Relaxed structures from a DFT study of these cases:
- an O vacancy near the interface of monoclinic HfO2(001) on amorphous SiO2
- an O vacancy with added 2 H near the interface of monoclinic HfO2(001) on amorphous SiO2

They can include metastable forms and reference structures, such as a clean host or a free molecule. Learned potentials proposed many of the starting structures, and made any amorphous part.

A periodic cell (H2Hf50O177Si39), relaxed in r2SCAN:
268
Lattice="11.4649 0 0 0.1224 11.5557 0 0 0 26.6217" pbc="T T T"
O 2.873 8.566 0.037
O 10.742 1.743 0.086
O 7.961 8.864 0.125
O 3.356 11.295 0.098
O 1.108 6.709 0.186
O 6.052 4.165 0.339
O 0.599 9.289 0.52
O 7.446 0.318 0.6
O 9.769 5.197 0.588
Hf 5.643 11.474 0.632
O 5.522 7.045 0.686
Hf 3.631 6.788 0.927
Hf 9.974 9.027 0.951
H 0.481 11.342 0.975
Hf 7.691 4.53 1.209
Hf 9.142 0.865 1.349
Hf 1.036 2.268 1.271
Hf 4.625 3.182 1.451
Hf 2.518 10.006 1.507
O 1.027 0.136 1.595
Hf 0.123 5.676 1.671
Hf 6.829 8.047 1.69
O 8.348 2.738 1.751
O 3.608 4.973 1.811
O 5.833 9.78 1.873
O 10.62 7.41 2.039
O 5.462 1.46 2.377
O 7.785 6.232 2.424
O 10.159 10.729 2.357
O 0.936 3.899 2.529
O 3.356 8.346 2.537
O 8.612 8.733 2.722
O 10.919 1.747 2.754
O 3.828 10.974 2.786
O 6.403 4.093 2.856
O 1.67 6.369 2.859
O 8.184 0.612 3.251
O 10.346 5.183 3.317
O 1.302 9.771 3.275
O 3.74 3.013 3.439
O 5.914 7.625 3.499
Hf 7.151 2.334 3.684
Hf 2.627 4.698 3.737
Hf 9.473 7.023 3.742
Hf 0.293 11.549 3.697
Hf 4.847 9.395 3.752
Hf 3.976 1.092 4.014
Hf 10.872 3.371 4.135
Hf 8.654 10.36 4.08
Hf 6.332 5.729 4.184
Hf 1.77 7.987 4.15
O 1.913 0.894 4.274
O 6.66 10.079 4.447
O 8.87 3.054 4.501
O 4.334 5.508 4.481
O 11.224 7.613 4.576
O 5.888 1.345 5.037
O 10.539 10.566 5.043
O 1.316 3.653 5.098
O 8.228 5.959 5.13
O 3.648 8.297 5.162
O 4.378 10.768 5.346
O 11.151 1.468 5.351
O 6.606 3.81 5.399
O 2.067 6.097 5.434
O 8.941 8.42 5.386
O 3.596 1.988 5.947
O 8.283 11.337 5.919
O 10.51 4.369 5.984
O 1.359 8.991 5.954
O 5.969 6.618 6.082
Hf 1.591 1.771 6.279
Hf 6.281 10.999 6.301
Hf 8.488 4.074 6.353
Hf 3.938 6.387 6.392
Hf 10.847 8.632 6.364
Hf 9.9 0.445 6.727
Hf 5.317 2.767 6.711
Hf 3.114 9.686 6.749
Hf 0.773 5.077 6.797
Hf 7.706 7.373 6.809
O 2.1 11.457 6.998
O 8.966 2.255 7.14
O 4.347 4.543 7.119
O 6.719 9.156 7.105
O 11.309 6.865 7.239
O 10.876 10.3 7.648
O 6.217 1.07 7.663
O 1.659 3.361 7.71
O 8.583 5.669 7.781
O 4.011 7.984 7.775
O 4.779 10.549 7.932
O 0.099 1.315 7.959
O 7.018 3.648 8.002
O 2.45 5.94 8.055
O 9.358 8.211 8.051
O 8.821 0.1 8.531
O 2.023 9.331 8.523
O 4.304 2.464 8.559
O 11.17 4.726 8.642
O 6.678 7.061 8.703
Hf 7.907 1.897 8.915
Hf 5.669 8.832 8.948
Hf 1.086 11.135 8.877
Hf 3.326 4.229 8.983
Hf 10.234 6.527 9.087
Hf 4.707 0.621 9.29
Hf 0.166 2.908 9.385
Hf 7.108 5.224 9.444
Hf 9.384 9.854 9.368
Hf 2.499 7.575 9.463
O 2.704 0.291 9.649
O 7.398 9.549 9.737
O 9.639 2.456 9.873
O 5.098 4.923 9.854
O 0.533 7.123 9.924
O 11.266 10.148 10.205
O 6.597 0.851 10.258
O 2.033 3.19 10.311
O 8.972 5.39 10.415
O 4.436 7.752 10.402
O 7.332 3.308 10.545
O 5.136 10.247 10.514
O 0.464 1.008 10.557
O 2.834 5.615 10.648
O 9.696 7.922 10.75
O 4.322 1.619 11.086
O 2.113 8.843 11.124
O 8.975 10.963 11.151
O 11.259 3.874 11.276
Hf 2.319 1.222 11.537
O 6.721 6.124 11.534
Hf 9.219 3.632 11.603
Hf 4.715 5.931 11.638
Hf 7.065 10.463 11.613
Hf 0.12 8.248 11.729
Hf 6.137 2.199 11.804
Hf 10.763 11.541 11.844
Hf 3.861 9.47 11.907
Hf 1.56 4.598 12.049
O 3.021 11.146 12.342
Hf 8.42 7.032 12.398
O 7.531 8.763 12.389
O 5.014 3.86 12.481
O 1.469 6.872 12.579
O 11.011 9.836 12.714
O 9.646 1.661 12.801
O 7.215 0.669 12.885
O 2.548 2.895 12.864
O 4.01 7.719 13.018
O 7.613 3.074 13.06
O 9.364 4.934 13.107
O 5.457 10.511 13.087
O 0.706 0.659 13.162
O 10.494 7.069 13.202
O 3.298 5.396 13.28
O 4.785 1.603 13.625
Si 4.01 3.114 13.552
Si 2.72 6.885 13.603
Si 8.257 1.704 13.653
O 0.489 4.783 13.681
Si 10.594 5.575 13.967
Si 5.034 0.046 14.248
O 1.599 9.812 14.275
O 8.087 6.915 14.378
Si 0.838 11.284 14.476
O 10.787 11.028 15.047
O 3.934 3.564 15.057
O 2.29 7.39 15.082
O 3.924 11.031 15.081
O 8.213 1.664 15.276
O 6.149 0.222 15.391
Si 1.599 8.786 15.548
O 8.946 9.124 15.536
O 10.395 5.352 15.566
O 1.524 0.394 15.736
Si 8.245 7.662 15.782
O 11.513 8.643 15.965
Si 10.338 9.782 15.997
Si 6.905 1.359 16.238
Si 2.909 11.102 16.321
O 6.007 2.706 16.445
O 6.785 7.812 16.44
Si 4.625 3.567 16.504
O 2.45 9.576 16.693
O 4.829 5.126 16.857
O 9.092 6.937 16.995
Si 10.28 5.848 17.102
O 3.516 2.937 17.484
O 10.206 10.351 17.485
O 3.438 0.291 17.585
O 0.226 6.504 17.556
O 7.238 0.748 17.694
O 4.606 7.673 17.727
Si 6.12 8.279 17.819
O 6.343 9.868 17.885
Si 4.25 6.11 18.011
O 2.673 5.919 18.206
O 10 4.722 18.285
Si 3.086 1.671 18.372
O 1.51 1.675 18.691
Si 7.051 11.062 18.718
Si 1.237 6.329 18.8
Si 10.066 10.568 19.065
O 6.733 7.66 19.206
O 5.04 5.647 19.345
O 8.475 10.666 19.394
O 10.747 0.35 19.461
O 1.367 7.7 19.619
O 3.996 1.748 19.688
Si 10.71 4.369 19.739
O 0.648 5.18 19.775
Si 0.396 1.444 19.85
O 10.755 9.338 19.864
O 5.961 11.39 19.856
O 11.033 2.814 19.978
Si 6.229 6.42 20.113
O 7.455 5.431 20.415
O 1.81 10.124 20.391
Si 0.735 8.902 20.467
Si 4.833 0.787 20.675
O 9.821 4.777 21.04
O 1.201 0.984 21.201
O 5.84 1.708 21.523
Si 2.217 11.206 21.547
O 3.818 11.519 21.512
O 5.592 6.837 21.556
Si 8.353 4.945 21.671
O 5.219 4.196 22.008
O 0.524 8.468 22.02
O 7.719 3.548 22.263
Si 6.197 2.969 22.442
Si 5.094 5.702 22.596
O 8.337 6.092 22.849
O 1.781 10.516 22.951
O 3.597 5.929 23.09
Si 0.728 9.339 23.376
O 5.896 2.422 23.943
O 6.008 5.736 23.938
O 10.754 9.877 23.867
O 1.627 4.858 24.14
Si 7.398 6.501 24.127
O 9.933 0.773 24.366
O 11.484 2.802 24.398
O 7.107 8.065 24.361
Si 3.173 5.192 24.468
O 8.245 10.345 24.462
O 3.384 1.306 24.585
O 1.258 8.385 24.578
Si 9.757 10.784 24.746
O 3.925 3.81 24.835
O 10.611 5.284 24.774
Si 4.597 2.342 24.906
Si 0.374 4.272 24.883
O 0.978 0.329 25.142
Si 11.204 1.394 25.156
Si 7.257 9.383 25.31
O 8.122 5.912 25.482
O 3.378 6.101 25.738
O 5.934 10.186 25.727
Si 9.71 6.105 25.843
Si 2.378 0.972 25.889
O 10.129 7.632 26.013
Si 1.343 8.183 26.17
O 5.063 1.845 26.402
O 9.972 10.736 26.375
O 0.877 4.096 26.548
H 1.865 4.216 26.608

A periodic cell (H2Hf50O177Si39, charge +4), relaxed in r2SCAN:
268
Lattice="11.4649 0 0 0.1224 11.5557 0 0 0 26.6217" pbc="T T T"
O 0.508 4.122 0.02
O 2.989 8.626 0.026
O 10.325 1.902 0.13
O 1.307 6.76 0.17
O 6.277 4.234 0.309
O 0.71 9.376 0.429
O 7.282 0.352 0.491
O 9.665 5.37 0.55
O 5.282 6.963 0.878
Hf 3.379 6.798 1.141
Hf 10.25 9.122 1.148
Hf 5.549 0.028 1.246
Hf 0.643 2.208 1.175
Hf 7.882 4.51 1.294
Hf 8.988 0.77 1.393
Hf 4.937 3.391 1.545
Hf 6.81 7.981 1.53
O 1.461 0.448 1.59
Hf 0.165 5.574 1.605
Hf 2.491 10.125 1.561
O 3.561 4.826 1.656
O 8.325 2.675 1.868
O 10.814 7.398 2.029
O 5.999 9.761 1.99
O 7.794 6.23 2.403
O 10.196 10.787 2.421
O 5.569 1.562 2.524
O 0.94 3.754 2.493
O 3.314 8.399 2.557
O 8.666 8.71 2.604
O 10.859 1.722 2.687
O 3.992 11.048 2.695
O 1.806 6.28 2.756
O 6.408 4.064 2.877
O 8.033 0.499 3.219
O 3.552 2.842 3.181
O 10.358 5.13 3.192
O 1.289 9.793 3.16
O 5.936 7.604 3.451
Hf 0.235 0.039 3.709
Hf 2.645 4.592 3.737
Hf 9.517 7.012 3.708
Hf 7.225 2.328 3.825
Hf 4.927 9.34 3.812
Hf 3.985 1.104 4.163
Hf 10.919 3.378 4.2
Hf 6.364 5.766 4.218
Hf 1.799 7.944 4.191
Hf 8.686 10.296 4.153
O 1.981 0.761 4.415
O 4.362 5.377 4.432
O 8.949 3.003 4.543
O 6.699 10.005 4.525
O 11.267 7.565 4.561
O 10.601 10.595 5.029
O 5.908 1.346 5.107
O 1.364 3.65 5.091
O 8.283 5.971 5.092
O 3.689 8.267 5.153
O 11.205 1.499 5.323
O 8.999 8.43 5.332
O 4.419 10.757 5.342
O 6.688 3.802 5.419
O 2.101 6.114 5.39
O 3.621 2.105 5.92
O 10.555 4.426 5.935
O 1.395 9.035 5.874
O 8.322 11.354 5.902
O 5.988 6.634 6.041
Hf 1.616 1.751 6.359
Hf 8.541 4.077 6.419
Hf 3.959 6.367 6.418
Hf 10.888 8.634 6.383
Hf 6.318 10.981 6.373
Hf 9.939 0.444 6.773
Hf 5.385 2.78 6.802
Hf 7.742 7.372 6.845
Hf 3.15 9.672 6.796
Hf 0.816 5.093 6.852
O 6.78 9.15 7.128
O 2.2 11.472 7.055
O 9.034 2.27 7.171
O 4.429 4.561 7.153
O 11.385 6.893 7.251
O 10.925 10.287 7.637
O 6.257 1.052 7.703
O 1.689 3.358 7.718
O 8.623 5.667 7.771
O 4.048 7.959 7.766
O 4.817 10.523 7.943
O 0.14 1.295 7.96
O 7.06 3.629 8.032
O 2.488 5.917 8.043
O 9.391 8.205 8.019
O 8.855 0.085 8.52
O 2.032 9.298 8.498
O 4.313 2.442 8.557
O 11.187 4.716 8.619
O 6.708 7.037 8.68
Hf 1.13 11.123 8.926
Hf 7.953 1.883 8.978
Hf 3.367 4.222 9.032
Hf 5.705 8.814 8.997
Hf 10.264 6.531 9.123
Hf 4.736 0.606 9.351
Hf 0.193 2.908 9.432
Hf 9.417 9.83 9.412
Hf 7.133 5.219 9.513
Hf 2.531 7.562 9.514
O 2.743 0.257 9.689
O 7.428 9.535 9.752
O 9.68 2.431 9.903
O 5.132 4.881 9.898
O 0.574 7.082 9.949
O 11.306 10.146 10.214
O 6.633 0.854 10.293
O 2.069 3.193 10.32
O 9.019 5.381 10.414
O 4.481 7.744 10.405
O 5.174 10.245 10.537
O 0.501 1.006 10.572
O 7.378 3.302 10.584
O 2.878 5.622 10.667
O 9.735 7.942 10.713
O 4.352 1.632 11.098
O 2.156 8.836 11.121
O 9.013 10.969 11.148
O 11.293 3.872 11.281
O 6.753 6.111 11.526
Hf 2.347 1.215 11.586
Hf 9.255 3.615 11.658
Hf 4.742 5.907 11.7
Hf 7.102 10.472 11.651
Hf 0.153 8.245 11.753
Hf 6.169 2.198 11.864
Hf 3.91 9.463 11.946
Hf 10.797 11.548 11.882
Hf 1.594 4.6 12.091
Hf 8.433 7.028 12.447
O 7.571 8.767 12.394
O 3.061 11.134 12.358
O 5.045 3.859 12.548
O 1.503 6.878 12.614
O 11.035 9.829 12.718
O 9.681 1.665 12.83
O 7.261 0.663 12.916
O 2.58 2.892 12.881
O 4.054 7.681 13.014
O 7.651 3.065 13.103
O 9.385 4.944 13.124
O 5.493 10.507 13.111
O 0.754 0.656 13.178
O 10.504 7.077 13.186
O 3.314 5.38 13.324
O 4.821 1.588 13.635
Si 4.03 3.096 13.611
Si 2.755 6.881 13.644
Si 8.296 1.696 13.708
O 0.498 4.778 13.684
Si 10.62 5.596 13.978
Si 5.072 0.036 14.288
O 1.645 9.827 14.295
O 8.046 6.9 14.384
Si 0.89 11.299 14.516
O 3.9 3.471 15.13
O 2.35 7.411 15.113
O 3.957 11.024 15.109
O 10.83 11.028 15.052
O 8.252 1.648 15.325
O 6.187 0.222 15.423
O 8.992 9.083 15.476
O 10.453 5.439 15.571
Si 1.644 8.804 15.575
O 1.573 0.416 15.769
Si 8.217 7.672 15.783
O 11.553 8.637 15.958
Si 10.363 9.76 15.972
Si 6.933 1.357 16.287
O 6.766 7.922 16.424
Si 2.956 11.119 16.363
O 6.052 2.721 16.462
Si 4.658 3.563 16.549
O 2.471 9.6 16.733
O 4.809 5.148 16.814
O 9.006 6.901 17
Si 10.245 5.875 17.113
O 10.169 10.305 17.463
O 3.518 0.304 17.617
O 3.632 2.957 17.63
O 0.108 6.611 17.681
O 4.587 7.675 17.725
O 7.219 0.735 17.751
Si 6.102 8.269 17.84
Si 4.183 6.118 17.959
O 6.298 9.852 18.038
O 2.596 5.976 18.11
O 10.004 4.65 18.197
Si 3.17 1.659 18.449
O 1.587 1.639 18.735
Si 1.196 6.305 18.826
Si 7.066 11.056 18.791
Si 10.076 10.505 19.042
O 6.718 7.533 19.178
O 4.901 5.601 19.323
O 10.837 0.232 19.449
O 8.505 10.653 19.429
Si 10.714 4.271 19.63
O 0.664 5.055 19.71
Si 0.421 1.383 19.823
O 4.019 1.685 19.822
O 1.353 7.573 19.812
O 10.739 9.244 19.826
O 11.004 2.716 19.909
Si 6.161 6.292 20.041
O 6.056 11.428 20.003
O 7.327 5.216 20.319
Si 0.674 8.835 20.511
O 1.773 10.039 20.499
Si 4.828 0.705 20.803
O 9.785 4.679 20.906
O 1.195 0.955 21.229
Si 8.309 4.726 21.496
O 5.55 6.711 21.52
Si 2.179 11.172 21.574
O 3.793 11.393 21.594
O 5.683 1.528 21.906
O 7.769 3.301 22.131
O 5.294 4.089 22.103
O 0.378 8.545 22.101
Si 6.264 2.868 22.544
Si 5.041 5.608 22.564
O 8.254 5.812 22.723
O 3.502 5.67 23.038
O 1.736 10.603 23.084
Si 0.679 9.381 23.427
O 7.3 8.046 23.801
Si 7.385 6.44 23.907
O 5.878 5.847 23.965
O 10.793 9.925 24.127
O 6.112 2.637 24.188
O 1.482 4.795 24.302
O 9.842 0.794 24.391
O 4.157 0.875 24.366
Si 3.053 4.948 24.396
O 5.612 10.007 24.404
O 8.178 10.412 24.417
O 10.74 3.293 24.47
O 1.334 8.397 24.558
O 3.64 3.459 24.701
H 1.55 1.451 24.828
Si 7.094 9.283 24.799
O 10.719 5.885 24.902
Si 9.669 10.805 24.854
Si 4.753 2.33 24.989
Si 4.603 11.029 25.005
Si 0.124 4.542 25.083
Si 10.74 1.848 25.157
O 8.056 6.049 25.346
O 0.869 1.449 25.512
H 4.571 6.068 25.483
O 3.616 5.915 25.643
Si 9.542 6.385 25.88
Si 1.487 8.243 26.132
O 9.688 7.93 26.252
O 7.081 8.864 26.339
O 9.777 10.766 26.491
O 4.177 10.915 26.523
O 4.795 2.003 26.597

A periodic cell (H2Hf50O177Si39, charge +2), relaxed in r2SCAN:
268
Lattice="11.4649 0 0 0.1224 11.5557 0 0 0 26.6217" pbc="T T T"
O 2.881 8.535 0.007
O 10.355 1.861 0.071
O 1.264 6.672 0.13
O 7.858 8.871 0.087
O 3.743 11.031 0.084
O 6.299 4.251 0.317
O 9.684 5.328 0.501
O 0.627 9.303 0.497
O 7.34 0.29 0.598
O 5.301 7.062 0.735
Hf 10.009 9.036 0.998
Hf 5.561 11.486 1.016
Hf 3.391 6.795 1.08
Hf 0.638 2.16 1.177
Hf 7.911 4.483 1.284
Hf 9.027 0.737 1.377
Hf 4.963 3.332 1.519
Hf 2.485 10.102 1.451
Hf 0.149 5.555 1.562
Hf 6.795 7.92 1.627
O 1.347 0.383 1.698
O 3.63 4.842 1.691
O 8.341 2.651 1.848
O 5.936 9.697 1.92
O 10.699 7.349 1.981
O 7.779 6.17 2.44
O 10.169 10.685 2.375
O 5.574 1.475 2.463
O 0.941 3.734 2.47
O 3.329 8.368 2.515
O 10.828 1.713 2.679
O 1.783 6.269 2.735
O 8.635 8.647 2.691
O 3.988 11.008 2.716
O 6.41 4.013 2.873
O 3.545 2.811 3.143
O 10.348 5.091 3.178
O 1.333 9.767 3.235
O 8.144 0.51 3.279
O 5.901 7.551 3.47
Hf 0.385 11.538 3.648
Hf 2.647 4.578 3.694
Hf 9.532 6.976 3.706
Hf 7.223 2.266 3.775
Hf 4.901 9.344 3.767
Hf 4.003 1.064 4.084
Hf 1.799 7.952 4.136
Hf 8.707 10.266 4.117
Hf 10.907 3.341 4.166
Hf 6.364 5.698 4.22
O 1.98 0.76 4.402
O 4.36 5.332 4.45
O 8.928 3.008 4.53
O 11.273 7.547 4.541
O 6.694 9.997 4.481
O 10.604 10.554 5.019
O 5.905 1.311 5.081
O 1.354 3.625 5.063
O 8.273 5.934 5.105
O 3.682 8.245 5.129
O 11.196 1.468 5.309
O 4.412 10.727 5.339
O 6.669 3.774 5.415
O 2.098 6.073 5.379
O 9.002 8.387 5.36
O 3.625 2.079 5.891
O 10.55 4.393 5.929
O 1.401 8.974 5.897
O 8.323 11.293 5.918
O 5.986 6.597 6.046
Hf 1.622 1.727 6.307
Hf 6.318 10.954 6.333
Hf 8.534 4.051 6.389
Hf 3.949 6.345 6.388
Hf 10.891 8.612 6.362
Hf 9.942 0.415 6.728
Hf 5.365 2.751 6.761
Hf 0.813 5.067 6.805
Hf 7.741 7.346 6.819
Hf 3.147 9.649 6.761
O 2.187 11.445 7.039
O 9.02 2.236 7.146
O 4.416 4.539 7.148
O 6.762 9.12 7.112
O 11.363 6.858 7.234
O 10.921 10.268 7.629
O 6.248 1.035 7.68
O 1.686 3.345 7.695
O 8.615 5.647 7.768
O 4.04 7.943 7.751
O 0.137 1.281 7.944
O 4.815 10.507 7.935
O 7.058 3.613 8.019
O 2.478 5.908 8.034
O 9.387 8.185 8.032
O 8.863 0.071 8.518
O 4.306 2.425 8.544
O 2.038 9.29 8.499
O 11.185 4.7 8.61
O 6.704 7.025 8.682
Hf 7.949 1.863 8.943
Hf 1.123 11.108 8.898
Hf 3.357 4.208 9.003
Hf 5.699 8.799 8.97
Hf 10.26 6.508 9.099
Hf 4.733 0.591 9.318
Hf 0.19 2.891 9.395
Hf 9.408 9.822 9.386
Hf 7.129 5.201 9.477
Hf 2.522 7.551 9.483
O 2.736 0.249 9.673
O 7.419 9.53 9.74
O 9.672 2.427 9.884
O 5.123 4.878 9.882
O 0.561 7.083 9.932
O 11.293 10.129 10.203
O 6.624 0.839 10.274
O 2.056 3.177 10.303
O 9.006 5.362 10.397
O 4.465 7.731 10.393
O 5.165 10.232 10.527
O 0.491 0.989 10.554
O 7.368 3.287 10.563
O 2.862 5.604 10.655
O 9.72 7.913 10.733
O 4.346 1.619 11.083
O 2.142 8.827 11.113
O 9.002 10.95 11.147
O 11.285 3.864 11.269
O 6.745 6.107 11.526
Hf 2.339 1.213 11.556
Hf 9.245 3.613 11.626
Hf 7.087 10.464 11.633
Hf 4.733 5.908 11.669
Hf 0.138 8.235 11.736
Hf 6.158 2.192 11.833
Hf 3.888 9.463 11.923
Hf 10.788 11.534 11.858
Hf 1.576 4.596 12.072
O 3.045 11.135 12.35
Hf 8.425 7.029 12.433
O 7.544 8.76 12.388
O 5.035 3.859 12.518
O 1.487 6.869 12.597
O 11.039 9.825 12.712
O 9.669 1.655 12.809
O 7.245 0.66 12.898
O 2.57 2.894 12.863
O 4.035 7.697 13.01
O 7.639 3.063 13.079
O 9.367 4.945 13.104
O 5.471 10.51 13.111
O 0.739 0.67 13.16
O 10.497 7.074 13.205
O 3.306 5.389 13.309
O 4.81 1.599 13.622
Si 4.022 3.105 13.582
Si 2.739 6.888 13.626
Si 8.285 1.694 13.68
O 0.484 4.778 13.682
Si 10.597 5.582 13.976
Si 5.055 0.05 14.276
O 1.631 9.853 14.292
O 8.057 6.933 14.391
Si 0.871 11.322 14.499
O 10.808 11.06 15.035
O 3.901 3.506 15.097
O 2.318 7.431 15.092
O 3.939 11.078 15.124
O 8.244 1.656 15.3
O 6.177 0.237 15.408
O 8.975 9.139 15.492
O 10.39 5.381 15.569
Si 1.627 8.829 15.568
O 1.539 0.439 15.764
Si 8.232 7.708 15.786
O 11.538 8.687 15.974
Si 10.35 9.812 15.984
Si 6.922 1.38 16.261
O 6.048 2.75 16.422
Si 2.924 11.154 16.368
Si 4.655 3.593 16.515
O 6.787 7.924 16.457
O 2.465 9.622 16.721
O 4.819 5.174 16.796
O 9.062 6.964 16.992
Si 10.256 5.885 17.103
O 10.168 10.38 17.468
O 3.441 0.343 17.642
O 3.619 2.986 17.581
O 0.186 6.563 17.565
O 7.2 0.783 17.734
O 4.597 7.7 17.722
Si 6.105 8.314 17.854
Si 4.218 6.135 17.963
O 6.306 9.9 18.009
O 2.637 5.962 18.145
O 9.979 4.756 18.28
Si 3.139 1.727 18.45
O 1.556 1.784 18.743
Si 1.22 6.371 18.783
Si 7.042 11.113 18.787
Si 10.071 10.624 19.047
O 6.696 7.627 19.225
O 4.969 5.626 19.307
O 10.79 0.395 19.41
O 8.492 10.736 19.424
O 1.373 7.737 19.617
Si 10.69 4.422 19.732
Si 0.395 1.516 19.843
O 4.027 1.778 19.793
O 0.634 5.225 19.768
O 10.758 9.392 19.851
O 10.999 2.865 19.991
O 6.002 11.468 19.971
Si 6.155 6.377 20.091
O 7.357 5.358 20.403
O 1.802 10.157 20.444
Si 0.726 8.936 20.453
Si 4.829 0.806 20.8
O 9.788 4.862 21.02
O 1.169 1.05 21.218
O 5.478 6.781 21.538
Si 8.311 4.949 21.638
Si 2.158 11.266 21.576
O 3.765 11.539 21.585
O 5.783 1.646 21.802
O 0.508 8.5 22.012
O 5.317 4.155 22.098
O 7.795 3.526 22.294
Si 6.291 2.951 22.584
Si 5.034 5.655 22.596
O 8.186 6.144 22.778
O 1.598 10.668 23.01
O 3.504 5.644 23.072
Si 0.683 9.35 23.367
O 10.712 9.811 23.948
O 5.869 5.892 23.993
Si 7.301 6.64 24.045
O 6.09 2.606 24.177
O 9.993 0.715 24.289
O 1.531 4.811 24.325
O 6.992 8.211 24.261
O 11 3.078 24.351
Si 3.103 4.856 24.418
O 4.179 0.716 24.486
O 1.262 8.388 24.547
O 8.206 10.436 24.491
O 3.65 3.356 24.682
O 10.601 5.572 24.725
Si 9.742 10.764 24.782
H 1.717 1.11 25.045
Si 4.734 2.15 24.959
Si 0.181 4.397 25.028
Si 4.171 10.618 24.971
Si 10.888 1.702 25.137
Si 7.205 9.456 25.29
O 8.066 6.149 25.402
H 4.614 5.998 25.502
O 0.967 1.275 25.636
O 3.667 5.809 25.672
O 5.856 10.3 25.674
Si 9.633 6.291 25.777
O 10.148 7.775 26.017
Si 1.349 8.195 26.131
O 9.923 10.764 26.409
O 4.859 1.975 26.598
O 0.507 4.046 26.614
